Zn3PBi (Pmm2)

This crystal was built from Zn3PSb (Pmm2; itself a randomly generated crystal) by replacing Sb by Bi.

Method
PBEsol: plane-wave DFT (VASP), gave the structure
MACE-MPA-0: machine-learned potential, relaxed for itself

Computing times, on virtual CPUs of a shared server
Method | k-points | One run
PBEsol (VASP) | 9×9×6 | 2.9 min on 1 CPU
MACE-MPA-0 | n/a | under 1 s on 1 CPU
One run is the wall time to compute the 5-atom cell from scratch, at fixed geometry with those k-points, plus any analysis of its bands, orbitals and charges, which differs between methods.

The density of states is a broadened average over interpolated bands, and can be 20% or more from the value at the Fermi level itself. The formation energy's elemental references include orthorhombic P.

Structure
data_Zn3PBi
_symmetry_space_group_name_H-M 'Pmm2'
_symmetry_Int_Tables_number 25
_cell_length_a 3.896
_cell_length_b 4.198
_cell_length_c 6.591
_cell_angle_alpha 90
_cell_angle_beta 90
_cell_angle_gamma 90
loop_
_atom_site_label
_atom_site_fract_x
_atom_site_fract_y
_atom_site_fract_z
P1 0 0.5 0.3753
Zn1 0.5 0.5 0.1392
Zn2 0.5 0.5 0.5903
Zn3 0 0 0.1771
Bi1 0.5 0 0.862

Properties
Formation energy (eV/atom): PBEsol gives 0.085, MACE-MPA-0 gives 0.037
Volume per atom (Å³): PBEsol gives 21.56, MACE-MPA-0 gives 22.70
Density of states at E_F (states/eV per atom): PBEsol gives 0.25

It has no band gap in PBEsol.

Stability
At 0 K, MACE-MPA-0 finds almost no stiffness against one strain. In PBEsol it is unstable against its elements.